Relaxed structures: I4/mmm KrF2(101) on I-42m Zr3GeO8(001)

5 cells of KrF2(101) on 3 of Zr3GeO8(001), with [1-3-1] along [110]; the film is strained by +3.2% and −4.7% in the plane and +2.0% along its normal. The learned potential PET-MAD placed the film on the substrate, for up to three pairs of terminations. DFT then relaxed up to 6 Å on each side of the interface, with the rest of the substrate held and the rest of the film rigid, and the same atoms of each slab alone.

The interface (60 F, 12 Ge, 30 Kr, 96 O and 36 Zr atoms), relaxed in r2SCAN+rVV10:
234
Lattice="5.0088 5.0088 0 -10.0177 5.0088 0 0 0 56" pbc="T T F"
O 1.163 1.177 6.971
O -6.179 3.853 6.972
O -1.17 3.853 6.972
O 3.839 3.853 6.972
O -3.845 6.186 6.971
O 1.163 6.186 6.971
Zr -5.014 2.514 7.929
Zr -0.005 2.514 7.929
Zr -7.52 5.018 7.929
Zr -2.511 5.018 7.929
Zr 2.498 5.018 7.929
Zr -5.014 7.523 7.929
O -1.504 1.508 8.821
O -3.507 3.511 8.819
O 1.502 3.511 8.819
O -6.513 6.516 8.821
O -1.504 6.516 8.821
O -3.507 8.52 8.819
O 1.074 1.077 9.647
O -6.082 3.934 9.646
O -1.073 3.934 9.646
O -3.935 6.085 9.647
O 1.074 6.085 9.647
O -6.082 8.943 9.646
Zr -2.505 2.506 10.533
Zr 2.503 2.506 10.533
Zr -2.505 7.514 10.533
Ge 0 0 10.557
Ge -5.009 5.009 10.557
Ge 0 5.009 10.557
O -1.079 1.078 11.469
O -3.929 3.932 11.47
O 1.079 3.932 11.47
O -6.087 6.087 11.469
O -1.079 6.087 11.469
O -3.929 8.941 11.47
O 1.519 1.519 12.213
O -6.528 3.49 12.213
O -1.519 3.49 12.213
O 3.49 3.49 12.213
O -3.49 6.528 12.213
O 1.519 6.528 12.213
Zr -5.009 2.504 13.164
Zr 0 2.504 13.164
Zr -7.513 5.009 13.164
Zr -2.504 5.009 13.164
Zr 2.504 5.009 13.164
Zr -5.009 7.513 13.164
O -0.986 0.986 14.116
O -4.023 4.023 14.116
O 0.985 4.023 14.116
O -5.994 5.994 14.116
O -0.986 5.994 14.116
O -4.023 9.032 14.116
O 1.435 1.435 14.841
O -6.444 3.573 14.841
O -1.435 3.573 14.841
O 3.573 3.573 14.841
O -3.573 6.444 14.841
O 1.435 6.444 14.841
Zr 0 0 15.778
Ge -2.504 2.504 15.778
Ge 2.504 2.504 15.778
Zr -5.009 5.009 15.778
Zr 0 5.009 15.778
Ge -2.504 7.513 15.778
O -1.435 1.435 16.715
O -3.573 3.573 16.715
O 1.435 3.573 16.715
O -6.444 6.444 16.715
O -1.435 6.444 16.715
O -3.573 8.582 16.715
O 0.986 0.985 17.44
O -5.994 4.023 17.44
O -0.986 4.023 17.44
O 4.023 4.023 17.44
O -4.023 5.994 17.44
O 0.985 5.994 17.44
Zr -5.009 2.504 18.392
Zr 0 2.504 18.392
Zr -7.513 5.009 18.392
Zr -2.504 5.009 18.392
Zr 2.504 5.009 18.392
Zr -5.009 7.513 18.392
O -1.519 1.519 19.343
O -3.49 3.49 19.343
O 1.519 3.49 19.343
O -6.528 6.528 19.343
O -1.519 6.528 19.343
O -3.49 8.499 19.343
O 1.069 1.069 20.068
O -6.078 3.94 20.068
O -1.069 3.94 20.068
O 3.94 3.94 20.068
O -3.94 6.078 20.068
O 1.069 6.078 20.068
Ge 0 0 21.005
Zr -2.504 2.504 21.005
Zr 2.504 2.504 21.005
Ge -5.009 5.009 21.005
Ge 0 5.009 21.005
Zr -2.504 7.513 21.005
O -1.086 1.062 21.911
O -3.93 3.943 21.919
O -6.077 6.07 21.942
O -1.083 6.071 21.921
O -3.939 8.951 21.923
O 1.056 3.954 21.967
O 1.512 1.537 22.7
O -6.524 3.488 22.664
O -1.52 3.479 22.701
O 3.471 3.483 22.728
O -3.497 6.538 22.675
O 1.508 6.524 22.652
Zr -4.998 2.511 23.6
Zr -7.509 5.005 23.583
Zr -2.517 5.013 23.591
Zr 2.478 5.032 23.635
Zr -5.002 7.524 23.648
Zr 0.013 2.544 23.681
O -0.955 0.946 24.506
O -4.078 4.083 24.481
O -1.005 6.009 24.504
O -4.003 9.059 24.513
O -6.117 6.087 24.603
O 1.031 4.025 24.677
O 1.398 6.496 25.277
O 1.383 1.449 25.419
O -6.42 3.572 25.362
O -1.413 3.565 25.367
O -3.648 6.441 25.353
O -6.306 8.533 25.488
Zr -9.979 5.033 26.233
Zr -0.132 5.165 26.218
Ge -7.224 7.194 26.206
Ge -2.474 2.439 26.303
Zr -4.925 4.869 26.261
Ge -2.588 7.566 26.279
O -1.382 1.293 27.061
O -3.563 3.577 27.081
O -6.361 6.029 27.148
O -1.503 6.429 27.065
O -3.665 8.672 27.106
O 1.873 3.09 27.498
F 1.01 5.594 27.769
F -1.067 3.977 28.004
F -4.244 6.139 28.112
F -5.817 3.837 28.319
F 0.524 0.669 28.44
Kr 3.124 3.566 28.933
Kr -4.747 2.685 29.51
Kr -0.227 3.291 29.64
Kr -3.066 5.945 29.633
Kr -8.017 5.128 29.653
F -5.618 8.941 30.425
F 1.297 6.64 30.669
F -6.583 4.73 30.823
F -1.918 5.755 31.11
F 0.622 2.619 31.156
F -4.147 4.082 32.25
F -7.207 7.052 32.319
F -3.2 8.039 32.311
F -1.268 1.041 32.425
F -0.221 4.977 32.41
Kr 0.295 0.607 33.411
Kr -2.652 3.629 33.355
Kr 1.325 4.59 33.415
Kr -5.682 6.626 33.365
Kr -1.673 7.638 33.379
F -1.151 3.21 34.444
F 2.856 4.212 34.444
F -8.163 5.214 34.444
F -4.156 6.215 34.444
F -0.149 7.217 34.444
F 0.9 2.372 35.698
F -6.112 4.376 35.698
F -2.105 5.378 35.698
F 1.902 6.379 35.698
F -5.11 8.383 35.698
Kr -1.598 1.067 36.812
Kr -4.604 4.072 36.812
Kr -0.596 5.074 36.812
Kr -7.609 7.078 36.812
Kr -3.602 8.079 36.812
F -0.09 0.76 37.923
F -3.095 3.766 37.923
F 0.912 4.767 37.923
F -6.1 6.771 37.923
F -2.093 7.773 37.923
F -1.044 2.928 39.177
F 2.964 3.929 39.177
F -8.056 4.931 39.177
F -4.049 5.933 39.177
F -0.042 6.935 39.177
Kr 0.465 2.624 40.292
Kr -6.548 4.628 40.292
Kr -2.54 5.63 40.292
Kr 1.467 6.631 40.292
Kr -5.546 8.635 40.292
F -2.034 1.316 41.403
F 1.974 2.317 41.403
F -5.039 4.321 41.403
F -1.032 5.323 41.403
F -4.037 8.328 41.403
F 0.018 0.478 42.657
F -2.987 3.483 42.657
F 1.02 4.485 42.657
F -5.993 6.488 42.657
F -1.986 7.49 42.657
Kr -1.543 3.12 43.845
Kr 2.464 4.122 43.845
Kr -8.555 5.124 43.845
Kr -4.548 6.125 43.845
Kr -0.541 7.127 43.845
F -0.087 2.744 45.013
F -7.099 4.747 45.013
F -3.092 5.749 45.013
F 0.915 6.751 45.013
F -6.097 8.754 45.013
F -2.013 1.103 46.535
F 1.994 2.104 46.535
F -5.018 4.108 46.535
F -1.011 5.11 46.535
F -4.016 8.115 46.535
Kr -0.53 0.656 47.65
Kr -3.536 3.661 47.65
Kr 0.472 4.663 47.65
Kr -6.541 6.667 47.65
Kr -2.534 7.668 47.65
F -2.06 3.213 48.765
F 1.947 4.215 48.765
F -9.072 5.216 48.765
F -5.065 6.218 48.765
F -1.058 7.22 48.765

The strained slab of I4/mmm KrF2(101) alone (60 F and 30 Kr atoms), relaxed in r2SCAN+rVV10:
90
Lattice="5.0088 5.0088 0 -10.0177 5.0088 0 0 0 33.6" pbc="T T F"
F 0.444 0.722 7.112
F -2.555 3.7 7.103
F 1.437 4.694 7.11
F -5.573 6.736 7.127
F -1.571 7.736 7.107
Kr -1.036 3.249 8.142
Kr 2.96 4.232 8.141
Kr -8.056 5.262 8.146
Kr -0.054 7.283 8.147
Kr -4.051 6.278 8.158
F -3.527 1.822 9.178
F 0.5 2.789 9.165
F -6.52 4.812 9.176
F -2.52 5.821 9.191
F -5.53 8.78 9.176
F -1.425 1.176 10.572
F -4.436 4.162 10.574
F -0.427 5.178 10.566
F -7.428 7.179 10.558
F -3.432 8.172 10.567
Kr 0.108 0.744 11.609
Kr -2.907 3.752 11.62
Kr 1.102 4.749 11.616
Kr -5.904 6.76 11.61
Kr -1.905 7.755 11.618
F -1.382 3.345 12.683
F 2.625 4.346 12.683
F -8.395 5.348 12.683
F -4.388 6.35 12.683
F -0.381 7.352 12.683
F 0.669 2.507 13.937
F -6.344 4.51 13.937
F -2.336 5.512 13.937
F 1.671 6.514 13.937
F -5.342 8.517 13.937
Kr -1.83 1.201 15.052
Kr 2.177 2.203 15.052
Kr -4.835 4.207 15.052
Kr -0.828 5.208 15.052
Kr -3.833 8.214 15.052
F -0.321 0.895 16.163
F -3.326 3.9 16.163
F 0.681 4.902 16.163
F -6.332 6.905 16.163
F -2.325 7.907 16.163
F -1.275 3.062 17.417
F 2.732 4.064 17.417
F -8.288 5.066 17.417
F -4.28 6.067 17.417
F -0.273 7.069 17.417
Kr 0.233 2.758 18.531
Kr -6.779 4.762 18.531
Kr -2.772 5.764 18.531
Kr 1.235 6.766 18.531
Kr -5.777 8.769 18.531
F -2.265 1.45 19.642
F 1.742 2.452 19.642
F -5.27 4.455 19.642
F -1.263 5.457 19.642
F -4.269 8.462 19.642
F -0.214 0.612 20.896
F -3.219 3.617 20.896
F 0.788 4.619 20.896
F -6.224 6.623 20.896
F -2.217 7.624 20.896
Kr -1.774 3.254 22.085
Kr 2.233 4.256 22.085
Kr -8.787 5.258 22.085
Kr -4.779 6.26 22.085
Kr -0.772 7.261 22.085
F -0.318 2.878 23.253
F 3.689 3.88 23.253
F -7.331 4.881 23.253
F -3.324 5.883 23.253
F 0.683 6.885 23.253
F -2.244 1.237 24.775
F 1.763 2.239 24.775
F -5.25 4.242 24.775
F -1.243 5.244 24.775
F -4.248 8.249 24.775
Kr -0.762 0.79 25.889
Kr -3.767 3.796 25.889
Kr 0.24 4.798 25.889
Kr -6.772 6.801 25.889
Kr -2.765 7.803 25.889
F -2.292 3.347 27.004
F 1.715 4.349 27.004
F -9.304 5.351 27.004
F -5.297 6.352 27.004
F -1.29 7.354 27.004

The interface (60 F, 12 Ge, 30 Kr, 96 O and 36 Zr atoms), relaxed in r2SCAN+rVV10:
234
Lattice="5.0088 5.0088 0 -10.0177 5.0088 0 0 0 56" pbc="T T F"
O 1.334 1.342 6.822
O -6.355 3.671 6.821
O -1.346 3.671 6.821
O 3.663 3.671 6.821
O -3.675 6.351 6.822
O 1.334 6.351 6.822
Ge -2.51 2.505 7.528
Ge 2.499 2.505 7.528
Ge -2.51 7.514 7.528
Zr -5.015 5.011 7.758
Zr -0.006 5.011 7.758
Zr 5.003 5.011 7.758
O -1.429 1.425 8.489
O -3.591 3.585 8.49
O 1.418 3.585 8.49
O -6.438 6.434 8.489
O -1.429 6.434 8.489
O -3.591 8.594 8.49
O 0.961 0.966 9.425
O -5.98 4.044 9.423
O -0.971 4.044 9.423
O 4.038 4.044 9.423
O -4.048 5.975 9.425
O 0.961 5.975 9.425
Zr -5.01 2.507 10.314
Zr -0.002 2.507 10.314
Zr -7.517 5.012 10.314
Zr -2.508 5.012 10.314
Zr 2.501 5.012 10.314
Zr -5.01 7.516 10.314
O -1.531 1.532 11.245
O -3.479 3.48 11.243
O 1.53 3.48 11.243
O -6.539 6.541 11.245
O -1.531 6.541 11.245
O -3.479 8.489 11.243
O 1.069 1.069 12.007
O -6.078 3.94 12.007
O -1.069 3.94 12.007
O 3.94 3.94 12.007
O -3.94 6.078 12.007
O 1.069 6.078 12.007
Ge 0 0 12.944
Zr -2.504 2.504 12.944
Zr 2.504 2.504 12.944
Ge -5.009 5.009 12.944
Ge 0 5.009 12.944
Zr -2.504 7.513 12.944
O -1.069 1.069 13.881
O -3.94 3.94 13.881
O 1.069 3.94 13.881
O -6.078 6.078 13.881
O -1.069 6.078 13.881
O -3.94 8.949 13.881
O 1.519 1.519 14.606
O -6.528 3.49 14.606
O -1.519 3.49 14.606
O 3.49 3.49 14.606
O -3.49 6.528 14.606
O 1.519 6.528 14.606
Zr -5.009 2.504 15.557
Zr 0 2.504 15.557
Zr -7.513 5.009 15.557
Zr -2.504 5.009 15.557
Zr 2.504 5.009 15.557
Zr -5.009 7.513 15.557
O -0.986 0.986 16.509
O -4.023 4.023 16.509
O 0.985 4.023 16.509
O -5.994 5.994 16.509
O -0.986 5.994 16.509
O -4.023 9.032 16.509
O 1.435 1.435 17.234
O -6.444 3.573 17.234
O -1.435 3.573 17.234
O 3.573 3.573 17.234
O -3.573 6.444 17.234
O 1.435 6.444 17.234
Zr 0 0 18.171
Ge -2.504 2.504 18.171
Ge 2.504 2.504 18.171
Zr -5.009 5.009 18.171
Zr 0 5.009 18.171
Ge -2.504 7.513 18.171
O -1.435 1.435 19.108
O -3.573 3.573 19.108
O 1.435 3.573 19.108
O -6.444 6.444 19.108
O -1.435 6.444 19.108
O -3.573 8.582 19.108
O 0.986 0.985 19.833
O -5.994 4.023 19.833
O -0.986 4.023 19.833
O 4.023 4.023 19.833
O -4.023 5.994 19.833
O 0.985 5.994 19.833
Zr -5.009 2.504 20.784
Zr 0 2.504 20.784
Zr -7.513 5.009 20.784
Zr -2.504 5.009 20.784
Zr 2.504 5.009 20.784
Zr -5.009 7.513 20.784
O -1.506 1.51 21.747
O -3.464 3.464 21.731
O 1.529 3.476 21.731
O -6.527 6.526 21.737
O -1.495 6.513 21.729
O -3.476 8.489 21.717
O -6.051 3.952 22.425
O -8.939 6.055 22.447
O -3.931 6.059 22.393
O -1.06 3.932 22.485
O 1.098 6.062 22.471
O -6.07 8.935 22.47
Ge -4.985 5.015 23.371
Ge 0.026 4.997 23.401
Zr -7.489 7.483 23.435
Zr -2.476 7.526 23.364
Ge -4.997 10.008 23.391
Zr -2.496 2.498 23.46
O -1.069 1.026 24.338
O -3.947 3.93 24.313
O 1.107 3.915 24.284
O -6.007 6.094 24.336
O -1.03 6.091 24.292
O -3.97 8.895 24.307
O -3.452 6.47 24.89
O -6.557 3.532 24.99
O -8.493 6.435 25.003
O -1.474 3.472 25.131
O 1.496 6.525 25.116
O -6.525 8.455 25.151
Zr -4.895 7.438 25.928
Zr -2.523 5.029 26.01
Zr 2.53 5.016 26.023
Zr 0.068 2.403 26.072
Zr -5.085 2.561 26.053
Zr -7.618 4.928 26.139
O 1.045 3.977 26.823
O -1.037 6.018 26.864
O -4.064 8.895 26.931
O -1.27 1.229 26.976
O -3.698 3.713 26.95
O -6.231 6.261 27.049
F -3.686 6.299 27.326
F -6.346 3.708 27.428
F 1.278 1.36 27.51
F 3.266 3.913 28.103
F 1.14 6.322 28.063
F -1.051 3.494 28.241
Kr -5.954 6.107 29.003
Kr 4.555 4.705 29.387
Kr -3.26 2.386 29.568
Kr 0.323 3.869 29.567
Kr -1.968 7.043 30.054
F -9.248 5.399 30.62
F 1.675 4.21 30.833
F -5.601 6.033 30.908
F -2.613 3.389 31.013
F -6.292 8.612 32.241
F -0.312 2.54 32.251
F -7.393 4.469 32.333
F 0.645 6.495 32.286
F -3.419 5.587 32.445
Kr 1.212 2.104 33.312
Kr -5.84 4.081 33.342
Kr 2.186 6.097 33.343
Kr -4.802 8.123 33.314
Kr -1.859 5.131 33.406
F -1.289 0.687 34.393
F -4.294 3.692 34.393
F -0.287 4.694 34.393
F -7.3 6.697 34.393
F -3.293 7.699 34.393
F -2.243 2.854 35.647
F 1.764 3.856 35.647
F -9.255 4.858 35.647
F -5.248 5.859 35.647
F -1.241 6.861 35.647
Kr -0.735 2.551 36.762
Kr 3.272 3.552 36.762
Kr -7.747 4.554 36.762
Kr -3.74 5.556 36.762
Kr 0.267 6.558 36.762
F 0.774 2.244 37.873
F -6.238 4.247 37.873
F -2.231 5.249 37.873
F 1.776 6.251 37.873
F -5.236 8.255 37.873
F -4.187 3.409 39.127
F -0.18 4.411 39.127
F 3.827 5.413 39.127
F -7.192 6.415 39.127
F -3.185 7.417 39.127
Kr -2.679 3.106 40.241
Kr 1.329 4.108 40.241
Kr -9.691 5.11 40.241
Kr -5.684 6.111 40.241
Kr -1.677 7.113 40.241
F -1.17 2.799 41.352
F 2.837 3.801 41.352
F -8.182 4.803 41.352
F -4.175 5.805 41.352
F -0.168 6.806 41.352
F 0.882 1.961 42.606
F -6.131 3.965 42.606
F -2.124 4.967 42.606
F 1.883 5.968 42.606
F -5.129 7.972 42.606
Kr -4.686 3.602 43.794
Kr -0.679 4.604 43.794
Kr 3.328 5.605 43.794
Kr -7.691 6.607 43.794
Kr -3.684 7.609 43.794
F -0.225 0.22 44.962
F -3.23 3.225 44.962
F 0.777 4.227 44.962
F -6.235 6.231 44.962
F -2.228 7.232 44.962
F -1.149 2.586 46.485
F 2.858 3.588 46.485
F -8.161 4.59 46.485
F -4.154 5.591 46.485
F -0.147 6.593 46.485
Kr 0.334 2.14 47.599
Kr -6.679 4.143 47.599
Kr -2.672 5.145 47.599
Kr 1.335 6.147 47.599
Kr -5.677 8.15 47.599
F -5.204 3.695 48.714
F -1.196 4.696 48.714
F 2.811 5.698 48.714
F -8.209 6.7 48.714
F -4.202 7.702 48.714
